Relaxed structures from a DFT study of an adlayer of atomic H on Pt(111)

They can include metastable forms and reference structures, such as a clean host or a free molecule. Learned potentials proposed many of the starting structures, and made any amorphous part.

A slab (H22Pt76), relaxed in rev-vdW-DF2 with the first 38 atoms held:
98
Lattice="12.1874 0 0 -6.0937 10.5546 0 0 0 22.5" pbc="T T F"
Pt 0 0 6
Pt 4.811 0.555 6
Pt 9.622 1.111 6
Pt 2.245 1.667 6
Pt 7.056 2.222 6
Pt -0.321 2.777 6
Pt 4.49 3.333 6
Pt 9.301 3.889 6
Pt 1.924 4.444 6
Pt 6.735 5 6
Pt -0.641 5.555 6
Pt 4.169 6.111 6
Pt -3.207 6.666 6
Pt 1.604 7.222 6
Pt 6.414 7.777 6
Pt -0.962 8.333 6
Pt 3.849 8.888 6
Pt -3.528 9.444 6
Pt 1.283 9.999 6
Pt 3.207 0.37 8.283
Pt 8.018 0.926 8.283
Pt 0.641 1.481 8.283
Pt 5.452 2.037 8.283
Pt 10.263 2.592 8.283
Pt 2.886 3.148 8.283
Pt 7.697 3.703 8.283
Pt 0.321 4.259 8.283
Pt 5.132 4.814 8.283
Pt -2.245 5.37 8.283
Pt 2.566 5.925 8.283
Pt 7.377 6.481 8.283
Pt 0 7.036 8.283
Pt 4.811 7.592 8.283
Pt -2.566 8.147 8.283
Pt 2.245 8.703 8.283
Pt -5.132 9.258 8.283
Pt -0.321 9.814 8.283
Pt 4.49 10.369 8.283
Pt 1.621 0.19 10.586
Pt 6.406 0.732 10.557
Pt 11.221 1.307 10.571
Pt 3.831 1.849 10.586
Pt 8.648 2.387 10.569
Pt 1.289 2.933 10.585
Pt 6.079 3.502 10.576
Pt -1.266 4.053 10.576
Pt 3.549 4.616 10.57
Pt 8.341 5.175 10.552
Pt 0.966 5.725 10.557
Pt 5.772 6.303 10.57
Pt -1.588 6.836 10.571
Pt 3.213 7.404 10.573
Pt -4.165 7.971 10.577
Pt 0.641 8.501 10.574
Pt 5.457 9.072 10.557
Pt -1.938 9.605 10.573
Pt 2.878 10.178 10.573
Pt 0.007 0.018 12.849
Pt 4.793 0.53 12.85
Pt 1.956 4.42 12.846
Pt 9.622 1.09 12.95
Pt 7.031 2.209 12.95
Pt 9.31 3.862 12.872
Pt 6.731 4.997 12.87
Pt -0.615 5.517 12.95
Pt 4.171 6.112 12.949
Pt -3.187 6.662 12.874
Pt 1.631 7.179 12.926
Pt 6.436 7.797 12.949
Pt 3.873 8.914 12.928
Pt 1.249 9.986 12.929
Pt -0.284 2.766 13.036
Pt 4.484 3.299 13.032
Pt -0.944 8.322 12.956
Pt -3.535 9.458 13.037
Pt 2.254 1.657 13.104
H 7.759 3.71 13.8
H -2.274 5.406 13.802
H 7.364 6.419 13.8
H 2.25 8.694 13.787
H 7.96 0.954 13.86
H 10.245 2.522 13.866
H 5.094 4.858 13.865
H 0.002 6.956 13.859
H 4.877 7.622 13.857
H -2.494 8.156 13.872
H 5.719 2.54 14.039
H -0.243 4.217 14.04
H 2.79 6.418 13.996
H -4.812 8.767 14.042
H 0.011 9.361 14.003
H 3.955 10.302 13.998
H 2.516 0.25 14.136
H 0.9 2.134 14.136
H 3.342 2.591 14.134
H 12.153 0.029 14.413
H 4.804 0.487 14.415
H 1.992 4.45 14.411

A slab (H28Pt76), relaxed in rev-vdW-DF2 with the first 38 atoms held:
104
Lattice="12.1874 0 0 -6.0937 10.5546 0 0 0 22.5" pbc="T T F"
Pt 0 0 6
Pt 4.811 0.555 6
Pt 9.622 1.111 6
Pt 2.245 1.667 6
Pt 7.056 2.222 6
Pt -0.321 2.777 6
Pt 4.49 3.333 6
Pt 9.301 3.889 6
Pt 1.924 4.444 6
Pt 6.735 5 6
Pt -0.641 5.555 6
Pt 4.169 6.111 6
Pt -3.207 6.666 6
Pt 1.604 7.222 6
Pt 6.414 7.777 6
Pt -0.962 8.333 6
Pt 3.849 8.888 6
Pt -3.528 9.444 6
Pt 1.283 9.999 6
Pt 3.207 0.37 8.283
Pt 8.018 0.926 8.283
Pt 0.641 1.481 8.283
Pt 5.452 2.037 8.283
Pt 10.263 2.592 8.283
Pt 2.886 3.148 8.283
Pt 7.697 3.703 8.283
Pt 0.321 4.259 8.283
Pt 5.132 4.814 8.283
Pt -2.245 5.37 8.283
Pt 2.566 5.925 8.283
Pt 7.377 6.481 8.283
Pt 0 7.036 8.283
Pt 4.811 7.592 8.283
Pt -2.566 8.147 8.283
Pt 2.245 8.703 8.283
Pt -5.132 9.258 8.283
Pt -0.321 9.814 8.283
Pt 4.49 10.369 8.283
Pt 1.61 0.177 10.591
Pt 6.415 0.737 10.575
Pt 11.218 1.297 10.591
Pt 3.856 1.839 10.584
Pt 8.662 2.405 10.576
Pt 1.278 2.956 10.555
Pt 6.087 3.513 10.58
Pt -1.296 4.075 10.58
Pt 3.537 4.625 10.56
Pt 8.339 5.186 10.579
Pt 0.955 5.743 10.552
Pt 5.776 6.294 10.571
Pt -1.616 6.852 10.587
Pt 3.213 7.41 10.567
Pt -4.166 7.97 10.594
Pt 0.646 8.518 10.569
Pt 5.462 9.083 10.59
Pt -1.93 9.623 10.595
Pt 2.897 10.176 10.585
Pt 2.223 1.733 12.929
Pt 7.084 2.231 12.934
Pt -0.265 2.82 12.931
Pt 1.925 4.459 12.885
Pt 6.764 4.973 12.933
Pt -0.573 5.555 12.932
Pt 4.126 6.11 12.932
Pt 1.608 7.159 12.939
Pt 6.38 7.696 12.932
Pt -0.871 8.305 12.929
Pt 1.275 10.02 12.934
Pt 0.037 0.078 12.969
Pt 4.856 0.488 12.98
Pt 9.561 1.095 12.977
Pt 4.413 3.329 12.973
Pt 9.264 3.878 12.988
Pt -3.263 6.653 12.988
Pt 3.893 8.815 12.976
Pt -3.523 9.43 13.044
H 3.208 0.517 13.733
H 5.478 2.083 13.719
H 10.375 2.598 13.727
H 5.176 4.837 13.722
H -2.126 5.391 13.73
H 2.2 8.716 13.712
H -5.292 9.174 13.725
H 4.501 10.359 13.725
H -2.388 8.035 13.751
H 1.95 4.481 14.449
H 5.044 0.236 14.514
H 0.174 0.408 14.495
H 9.257 1.051 14.513
H 2.086 1.955 14.473
H 7.276 2.284 14.487
H -0.031 2.934 14.475
H 4.086 3.305 14.504
H 8.999 3.849 14.53
H 6.956 4.949 14.487
H -0.331 5.556 14.478
H 3.943 6.247 14.48
H -3.584 6.622 14.52
H 1.545 6.941 14.487
H 6.268 7.437 14.473
H -0.578 8.293 14.467
H 4.079 8.57 14.512
H 1.162 10.215 14.483
H -3.527 9.423 14.612

A slab (H28Pt76), relaxed in rev-vdW-DF2 with the first 38 atoms held:
104
Lattice="12.1874 0 0 -6.0937 10.5546 0 0 0 22.5" pbc="T T F"
Pt 0 0 6
Pt 4.811 0.555 6
Pt 9.622 1.111 6
Pt 2.245 1.667 6
Pt 7.056 2.222 6
Pt -0.321 2.777 6
Pt 4.49 3.333 6
Pt 9.301 3.889 6
Pt 1.924 4.444 6
Pt 6.735 5 6
Pt -0.641 5.555 6
Pt 4.169 6.111 6
Pt -3.207 6.666 6
Pt 1.604 7.222 6
Pt 6.414 7.777 6
Pt -0.962 8.333 6
Pt 3.849 8.888 6
Pt -3.528 9.444 6
Pt 1.283 9.999 6
Pt 3.207 0.37 8.283
Pt 8.018 0.926 8.283
Pt 0.641 1.481 8.283
Pt 5.452 2.037 8.283
Pt 10.263 2.592 8.283
Pt 2.886 3.148 8.283
Pt 7.697 3.703 8.283
Pt 0.321 4.259 8.283
Pt 5.132 4.814 8.283
Pt -2.245 5.37 8.283
Pt 2.566 5.925 8.283
Pt 7.377 6.481 8.283
Pt 0 7.036 8.283
Pt 4.811 7.592 8.283
Pt -2.566 8.147 8.283
Pt 2.245 8.703 8.283
Pt -5.132 9.258 8.283
Pt -0.321 9.814 8.283
Pt 4.49 10.369 8.283
Pt 1.603 0.184 10.575
Pt 6.416 0.741 10.57
Pt 11.218 1.297 10.591
Pt 3.856 1.856 10.585
Pt 8.662 2.403 10.576
Pt 1.285 2.96 10.571
Pt 6.088 3.515 10.583
Pt -1.293 4.071 10.585
Pt 3.534 4.621 10.581
Pt 8.341 5.184 10.577
Pt 0.958 5.738 10.561
Pt 5.774 6.295 10.572
Pt -1.615 6.848 10.585
Pt 3.21 7.409 10.568
Pt -4.168 7.971 10.586
Pt 0.646 8.515 10.567
Pt 5.459 9.083 10.589
Pt -1.925 9.624 10.575
Pt 2.895 10.175 10.588
Pt 4.798 0.487 12.935
Pt 2.253 1.623 12.93
Pt 7.087 2.222 12.936
Pt -0.25 2.797 12.931
Pt 1.905 4.488 12.934
Pt 6.775 4.979 12.929
Pt -0.59 5.556 12.935
Pt 4.121 6.126 12.926
Pt 1.589 7.186 12.941
Pt 6.389 7.707 12.931
Pt -0.891 8.315 12.93
Pt 1.247 10.029 12.934
Pt 0.031 0.058 12.979
Pt 9.559 1.091 12.978
Pt 4.491 3.324 13.034
Pt 9.266 3.87 12.988
Pt -3.263 6.66 12.98
Pt 3.887 8.823 12.977
Pt -3.502 9.474 12.988
H 5.515 1.9 13.734
H 10.397 2.596 13.728
H 2.749 3.14 13.731
H 5.187 4.946 13.729
H -2.144 5.387 13.732
H -2.468 8.096 13.73
H 2.194 8.749 13.715
H -5.193 9.148 13.722
H 4.497 10.362 13.739
H 4.714 0.266 14.482
H 0.151 0.363 14.511
H 9.247 1.049 14.513
H 2.216 1.42 14.482
H 7.281 2.282 14.488
H 0.016 2.881 14.471
H 9.003 3.837 14.531
H 1.808 4.682 14.484
H 6.981 4.96 14.482
H -0.377 5.581 14.486
H 3.921 6.27 14.472
H -3.582 6.643 14.513
H 1.507 7.008 14.493
H 6.279 7.451 14.472
H -0.621 8.313 14.471
H 4.073 8.569 14.512
H -3.396 9.708 14.532
H 1.079 10.228 14.477
H 4.497 3.327 14.603

A slab (H28Pt76), relaxed in rev-vdW-DF2 with the first 38 atoms held:
104
Lattice="12.1874 0 0 -6.0937 10.5546 0 0 0 22.5" pbc="T T F"
Pt 0 0 6
Pt 4.811 0.555 6
Pt 9.622 1.111 6
Pt 2.245 1.667 6
Pt 7.056 2.222 6
Pt -0.321 2.777 6
Pt 4.49 3.333 6
Pt 9.301 3.889 6
Pt 1.924 4.444 6
Pt 6.735 5 6
Pt -0.641 5.555 6
Pt 4.169 6.111 6
Pt -3.207 6.666 6
Pt 1.604 7.222 6
Pt 6.414 7.777 6
Pt -0.962 8.333 6
Pt 3.849 8.888 6
Pt -3.528 9.444 6
Pt 1.283 9.999 6
Pt 3.207 0.37 8.283
Pt 8.018 0.926 8.283
Pt 0.641 1.481 8.283
Pt 5.452 2.037 8.283
Pt 10.263 2.592 8.283
Pt 2.886 3.148 8.283
Pt 7.697 3.703 8.283
Pt 0.321 4.259 8.283
Pt 5.132 4.814 8.283
Pt -2.245 5.37 8.283
Pt 2.566 5.925 8.283
Pt 7.377 6.481 8.283
Pt 0 7.036 8.283
Pt 4.811 7.592 8.283
Pt -2.566 8.147 8.283
Pt 2.245 8.703 8.283
Pt -5.132 9.258 8.283
Pt -0.321 9.814 8.283
Pt 4.49 10.369 8.283
Pt 6.111 3.515 10.545
Pt 3.517 4.638 10.543
Pt 1.604 0.178 10.602
Pt 6.412 0.735 10.574
Pt 11.22 1.297 10.592
Pt 3.837 1.82 10.568
Pt 8.665 2.402 10.58
Pt 1.281 2.957 10.576
Pt -1.294 4.076 10.582
Pt 8.342 5.188 10.584
Pt 0.956 5.74 10.566
Pt 5.776 6.295 10.572
Pt -1.615 6.852 10.587
Pt 3.213 7.411 10.574
Pt -4.168 7.97 10.592
Pt 0.645 8.516 10.568
Pt 5.463 9.082 10.589
Pt -1.933 9.62 10.601
Pt 2.897 10.176 10.585
Pt 4.491 3.325 12.794
Pt 7.076 2.228 12.944
Pt -0.279 2.824 12.93
Pt 1.915 4.487 12.949
Pt 6.753 4.977 12.949
Pt -0.582 5.563 12.938
Pt 4.138 6.107 12.941
Pt 1.607 7.177 12.943
Pt 6.382 7.694 12.938
Pt -0.877 8.312 12.931
Pt 1.277 10.023 12.932
Pt 0.019 0.071 12.98
Pt 4.865 0.497 12.992
Pt 9.55 1.099 12.981
Pt 2.204 1.694 12.987
Pt 9.248 3.878 12.991
Pt -3.27 6.646 12.99
Pt 3.897 8.812 12.978
Pt -3.525 9.421 13.044
H 10.369 2.601 13.732
H 5.1 4.746 13.736
H -2.133 5.379 13.734
H -2.394 8.038 13.749
H 2.207 8.723 13.717
H -5.285 9.172 13.729
H 4.476 10.36 13.733
H 3.271 0.51 13.764
H 5.401 2.144 13.753
H 3.022 3.252 13.763
H 5.077 0.241 14.522
H 0.117 0.367 14.515
H 9.246 1.057 14.518
H 1.922 1.716 14.528
H 7.259 2.277 14.498
H -0.053 2.948 14.474
H 8.976 3.847 14.532
H 1.814 4.666 14.499
H 6.929 4.961 14.503
H -0.371 5.589 14.489
H 3.961 6.241 14.489
H -3.587 6.619 14.523
H 1.535 6.992 14.494
H 6.272 7.435 14.479
H -0.585 8.304 14.47
H 4.082 8.565 14.514
H 1.167 10.216 14.482
H -3.527 9.412 14.613

A slab (H30Pt76), relaxed in rev-vdW-DF2 with the first 38 atoms held:
106
Lattice="12.1874 0 0 -6.0937 10.5546 0 0 0 22.5" pbc="T T F"
Pt 0 0 6
Pt 4.811 0.555 6
Pt 9.622 1.111 6
Pt 2.245 1.667 6
Pt 7.056 2.222 6
Pt -0.321 2.777 6
Pt 4.49 3.333 6
Pt 9.301 3.889 6
Pt 1.924 4.444 6
Pt 6.735 5 6
Pt -0.641 5.555 6
Pt 4.169 6.111 6
Pt -3.207 6.666 6
Pt 1.604 7.222 6
Pt 6.414 7.777 6
Pt -0.962 8.333 6
Pt 3.849 8.888 6
Pt -3.528 9.444 6
Pt 1.283 9.999 6
Pt 3.207 0.37 8.283
Pt 8.018 0.926 8.283
Pt 0.641 1.481 8.283
Pt 5.452 2.037 8.283
Pt 10.263 2.592 8.283
Pt 2.886 3.148 8.283
Pt 7.697 3.703 8.283
Pt 0.321 4.259 8.283
Pt 5.132 4.814 8.283
Pt -2.245 5.37 8.283
Pt 2.566 5.925 8.283
Pt 7.377 6.481 8.283
Pt 0 7.036 8.283
Pt 4.811 7.592 8.283
Pt -2.566 8.147 8.283
Pt 2.245 8.703 8.283
Pt -5.132 9.258 8.283
Pt -0.321 9.814 8.283
Pt 4.49 10.369 8.283
Pt 1.603 0.191 10.601
Pt 6.424 0.75 10.576
Pt 11.223 1.296 10.591
Pt 3.85 1.863 10.613
Pt 8.668 2.407 10.572
Pt 1.287 2.957 10.576
Pt 6.086 3.516 10.583
Pt -1.287 4.062 10.584
Pt 3.534 4.617 10.581
Pt 8.337 5.179 10.582
Pt 0.972 5.732 10.564
Pt 5.764 6.287 10.575
Pt -1.575 6.803 10.589
Pt 3.211 7.407 10.567
Pt -4.228 7.966 10.598
Pt 0.654 8.519 10.573
Pt 5.448 9.088 10.591
Pt -1.906 9.688 10.595
Pt 2.896 10.18 10.582
H -2.558 8.152 11.241
Pt 7.104 2.226 12.93
Pt -0.28 2.818 12.933
Pt 1.897 4.498 12.936
Pt 6.773 4.974 12.937
Pt 4.122 6.117 12.928
Pt 1.602 7.181 12.943
Pt 1.283 10.023 12.931
Pt 0.008 0.061 12.982
Pt 4.861 0.47 13.002
Pt 9.563 1.095 12.974
Pt 2.194 1.671 12.984
Pt 4.496 3.324 13.033
Pt 9.264 3.878 12.99
Pt -0.59 5.561 12.96
Pt 6.373 7.69 12.959
Pt -0.861 8.304 12.996
Pt 3.89 8.816 12.974
Pt -3.276 6.641 13.058
Pt -3.55 9.419 13.117
H 5.527 1.978 13.742
H 10.376 2.587 13.738
H 2.814 3.214 13.746
H 5.193 4.971 13.743
H 2.206 8.726 13.723
H 4.469 10.351 13.742
H 3.266 0.483 13.778
H -2.128 5.371 13.768
H -2.388 8.04 13.801
H 6.862 9.162 13.764
H 5.066 0.202 14.533
H 0.092 0.368 14.517
H 9.26 1.055 14.511
H 1.899 1.672 14.525
H 7.305 2.283 14.483
H -0.053 2.937 14.478
H 9.006 3.832 14.534
H 1.793 4.69 14.486
H 6.967 4.934 14.491
H -0.367 5.582 14.509
H 3.912 6.258 14.474
H 1.532 7 14.495
H 6.252 7.427 14.497
H -0.566 8.302 14.529
H 4.071 8.567 14.511
H 1.181 10.225 14.481
H 4.516 3.351 14.604
H -3.59 6.607 14.587
H -3.558 9.406 14.681

A slab (H30Pt76), relaxed in rev-vdW-DF2 with the first 38 atoms held:
106
Lattice="12.1874 0 0 -6.0937 10.5546 0 0 0 22.5" pbc="T T F"
Pt 0 0 6
Pt 4.811 0.555 6
Pt 9.622 1.111 6
Pt 2.245 1.667 6
Pt 7.056 2.222 6
Pt -0.321 2.777 6
Pt 4.49 3.333 6
Pt 9.301 3.889 6
Pt 1.924 4.444 6
Pt 6.735 5 6
Pt -0.641 5.555 6
Pt 4.169 6.111 6
Pt -3.207 6.666 6
Pt 1.604 7.222 6
Pt 6.414 7.777 6
Pt -0.962 8.333 6
Pt 3.849 8.888 6
Pt -3.528 9.444 6
Pt 1.283 9.999 6
Pt 3.207 0.37 8.283
Pt 8.018 0.926 8.283
Pt 0.641 1.481 8.283
Pt 5.452 2.037 8.283
Pt 10.263 2.592 8.283
Pt 2.886 3.148 8.283
Pt 7.697 3.703 8.283
Pt 0.321 4.259 8.283
Pt 5.132 4.814 8.283
Pt -2.245 5.37 8.283
Pt 2.566 5.925 8.283
Pt 7.377 6.481 8.283
Pt 0 7.036 8.283
Pt 4.811 7.592 8.283
Pt -2.566 8.147 8.283
Pt 2.245 8.703 8.283
Pt -5.132 9.258 8.283
Pt -0.321 9.814 8.283
Pt 4.49 10.369 8.283
Pt 1.601 0.18 10.607
Pt 6.439 0.738 10.585
Pt 11.204 1.289 10.6
Pt 3.897 1.805 10.602
Pt 8.66 2.406 10.58
Pt 1.212 2.948 10.568
Pt 6.097 3.517 10.59
Pt -1.308 4.065 10.594
Pt 3.56 4.684 10.57
Pt 8.332 5.181 10.589
Pt 0.964 5.74 10.567
Pt 5.777 6.299 10.584
Pt -1.577 6.797 10.595
Pt 3.212 7.423 10.576
Pt -4.224 7.968 10.602
Pt 0.658 8.515 10.582
Pt 5.449 9.091 10.597
Pt -1.898 9.661 10.605
Pt 2.892 10.179 10.589
H 2.877 3.151 11.191
H -2.561 8.132 11.265
Pt 7.081 2.233 12.947
Pt 6.757 4.972 12.949
Pt 1.274 10.023 12.947
Pt 0.026 0.082 12.986
Pt 4.855 0.485 13.03
Pt 9.556 1.099 12.982
Pt 2.212 1.727 13.016
Pt -0.272 2.824 12.971
Pt 9.259 3.882 12.998
Pt 1.918 4.467 12.974
Pt -0.572 5.554 12.969
Pt 4.121 6.114 12.967
Pt 1.607 7.16 12.955
Pt 6.373 7.696 12.963
Pt -0.859 8.305 13.007
Pt 3.887 8.819 12.983
Pt 4.423 3.329 13.055
Pt -3.28 6.643 13.064
Pt -3.544 9.444 13.127
H 10.363 2.596 13.749
H 2.2 8.722 13.726
H 4.486 10.363 13.737
H 3.228 0.522 13.8
H 5.491 2.07 13.765
H 5.171 4.862 13.761
H -2.123 5.385 13.765
H -2.396 8.046 13.8
H 6.863 9.173 13.764
H 0.141 0.415 14.512
H 9.249 1.052 14.518
H 7.286 2.287 14.498
H -0.054 2.93 14.517
H 8.992 3.84 14.54
H 1.94 4.485 14.533
H 6.951 4.945 14.502
H -0.334 5.55 14.515
H 3.936 6.259 14.513
H 1.552 6.953 14.504
H 6.253 7.434 14.501
H -0.562 8.293 14.539
H 4.072 8.579 14.52
H 1.172 10.222 14.497
H 5.057 0.229 14.561
H 2.067 1.953 14.554
H 4.104 3.309 14.584
H -3.594 6.61 14.592
H -3.553 9.428 14.691

A slab (H30Pt76), relaxed in rev-vdW-DF2 with the first 38 atoms held:
106
Lattice="12.1874 0 0 -6.0937 10.5546 0 0 0 22.5" pbc="T T F"
Pt 0 0 6
Pt 4.811 0.555 6
Pt 9.622 1.111 6
Pt 2.245 1.667 6
Pt 7.056 2.222 6
Pt -0.321 2.777 6
Pt 4.49 3.333 6
Pt 9.301 3.889 6
Pt 1.924 4.444 6
Pt 6.735 5 6
Pt -0.641 5.555 6
Pt 4.169 6.111 6
Pt -3.207 6.666 6
Pt 1.604 7.222 6
Pt 6.414 7.777 6
Pt -0.962 8.333 6
Pt 3.849 8.888 6
Pt -3.528 9.444 6
Pt 1.283 9.999 6
Pt 3.207 0.37 8.283
Pt 8.018 0.926 8.283
Pt 0.641 1.481 8.283
Pt 5.452 2.037 8.283
Pt 10.263 2.592 8.283
Pt 2.886 3.148 8.283
Pt 7.697 3.703 8.283
Pt 0.321 4.259 8.283
Pt 5.132 4.814 8.283
Pt -2.245 5.37 8.283
Pt 2.566 5.925 8.283
Pt 7.377 6.481 8.283
Pt 0 7.036 8.283
Pt 4.811 7.592 8.283
Pt -2.566 8.147 8.283
Pt 2.245 8.703 8.283
Pt -5.132 9.258 8.283
Pt -0.321 9.814 8.283
Pt 4.49 10.369 8.283
Pt 1.628 0.19 10.585
Pt 6.439 0.74 10.587
Pt 11.196 1.306 10.58
Pt 3.9 1.809 10.618
Pt 8.661 2.406 10.589
Pt 1.213 2.945 10.59
Pt 6.1 3.517 10.592
Pt -1.302 4.066 10.609
Pt 3.561 4.679 10.575
Pt 8.336 5.18 10.59
Pt 0.965 5.738 10.571
Pt 5.779 6.296 10.59
Pt -1.575 6.797 10.597
Pt 3.209 7.42 10.58
Pt -4.218 7.967 10.607
Pt 0.658 8.515 10.584
Pt 5.442 9.068 10.56
Pt -1.893 9.662 10.613
Pt 2.891 10.179 10.591
H 2.873 3.15 11.213
H -2.557 8.134 11.273
Pt 0.005 0 12.8
Pt 1.275 10.02 12.95
Pt 4.864 0.48 13.035
Pt 9.565 1.078 12.995
Pt 7.09 2.231 12.953
Pt -0.283 2.848 13.035
Pt 9.257 3.88 13.002
Pt 1.931 4.476 12.979
Pt 6.757 4.976 12.954
Pt -0.567 5.565 12.978
Pt 4.13 6.124 12.97
Pt 1.616 7.166 12.959
Pt 6.38 7.703 12.984
Pt -0.858 8.303 13.014
Pt 3.887 8.825 12.997
Pt 2.242 1.727 13.09
Pt 4.434 3.331 13.069
Pt -3.278 6.639 13.069
Pt -3.555 9.429 13.149
H 2.217 8.725 13.736
H 3.238 0.443 13.823
H 0.501 1.32 13.82
H 5.504 2.062 13.77
H 10.321 2.545 13.767
H 5.172 4.872 13.767
H -2.123 5.379 13.766
H -2.394 8.053 13.809
H 6.817 9.254 13.793
H 4.6 10.418 13.761
H 9.24 1.008 14.526
H 7.298 2.281 14.504
H 8.983 3.843 14.544
H 1.959 4.514 14.537
H 6.955 4.952 14.507
H -0.336 5.618 14.524
H 3.951 6.277 14.516
H 1.559 6.96 14.508
H 6.268 7.441 14.521
H -0.56 8.286 14.546
H 4.08 8.604 14.535
H 1.169 10.216 14.499
H 5.076 0.224 14.565
H 2.305 2.031 14.62
H -0.144 3.178 14.558
H 4.162 3.339 14.607
H -3.59 6.603 14.597
H -3.591 9.399 14.711

A slab (H30Pt76), relaxed in rev-vdW-DF2 with the first 38 atoms held:
106
Lattice="12.1874 0 0 -6.0937 10.5546 0 0 0 22.5" pbc="T T F"
Pt 0 0 6
Pt 4.811 0.555 6
Pt 9.622 1.111 6
Pt 2.245 1.667 6
Pt 7.056 2.222 6
Pt -0.321 2.777 6
Pt 4.49 3.333 6
Pt 9.301 3.889 6
Pt 1.924 4.444 6
Pt 6.735 5 6
Pt -0.641 5.555 6
Pt 4.169 6.111 6
Pt -3.207 6.666 6
Pt 1.604 7.222 6
Pt 6.414 7.777 6
Pt -0.962 8.333 6
Pt 3.849 8.888 6
Pt -3.528 9.444 6
Pt 1.283 9.999 6
Pt 3.207 0.37 8.283
Pt 8.018 0.926 8.283
Pt 0.641 1.481 8.283
Pt 5.452 2.037 8.283
Pt 10.263 2.592 8.283
Pt 2.886 3.148 8.283
Pt 7.697 3.703 8.283
Pt 0.321 4.259 8.283
Pt 5.132 4.814 8.283
Pt -2.245 5.37 8.283
Pt 2.566 5.925 8.283
Pt 7.377 6.481 8.283
Pt 0 7.036 8.283
Pt 4.811 7.592 8.283
Pt -2.566 8.147 8.283
Pt 2.245 8.703 8.283
Pt -5.132 9.258 8.283
Pt -0.321 9.814 8.283
Pt 4.49 10.369 8.283
Pt 1.599 0.195 10.606
Pt 6.413 0.76 10.582
Pt 11.236 1.311 10.598
Pt 3.849 1.86 10.619
Pt 8.665 2.425 10.579
Pt 1.295 2.96 10.582
Pt 6.087 3.514 10.592
Pt -1.287 4.065 10.589
Pt 3.54 4.605 10.592
Pt 8.333 5.179 10.587
Pt 0.968 5.722 10.567
Pt 5.778 6.278 10.585
Pt -1.593 6.794 10.598
Pt 3.253 7.354 10.564
Pt -4.231 7.968 10.606
Pt 0.577 8.511 10.566
Pt 5.456 9.092 10.6
Pt -1.926 9.694 10.604
Pt 2.921 10.251 10.574
H 2.242 8.706 11.176
H -2.555 8.149 11.251
Pt 7.111 2.201 12.944
Pt -0.274 2.822 12.935
Pt 1.903 4.52 12.943
Pt -0.001 0.056 12.992
Pt 4.893 0.459 13.012
Pt 9.559 1.078 13.007
Pt 2.199 1.667 12.989
Pt 4.495 3.325 13.042
Pt 9.262 3.872 12.996
Pt 6.769 4.972 12.95
Pt -0.575 5.574 12.965
Pt 4.117 6.136 12.969
Pt 1.618 7.222 12.983
Pt 6.354 7.701 12.968
Pt -0.846 8.303 13.039
Pt 3.83 8.821 13.012
Pt 1.312 9.972 12.973
Pt -3.279 6.64 13.065
Pt -3.543 9.422 13.124
H 10.378 2.587 13.74
H 2.802 3.216 13.746
H 3.289 0.489 13.774
H 5.527 1.984 13.752
H 5.188 4.968 13.758
H -2.123 5.37 13.761
H -2.402 8.04 13.81
H 6.855 9.163 13.776
H 4.489 10.292 13.773
H 5.12 0.182 14.537
H 0.09 0.38 14.523
H 9.267 1.04 14.545
H 1.905 1.666 14.529
H 7.314 2.231 14.497
H -0.044 2.955 14.478
H 9.005 3.831 14.54
H 1.806 4.74 14.489
H 6.969 4.928 14.503
H -0.341 5.615 14.511
H 3.922 6.278 14.515
H 1.618 7.244 14.54
H 6.204 7.451 14.506
H 1.352 9.961 14.531
H 4.511 3.345 14.614
H -3.601 6.602 14.592
H -0.569 8.293 14.574
H 3.713 8.618 14.554
H -3.561 9.414 14.688
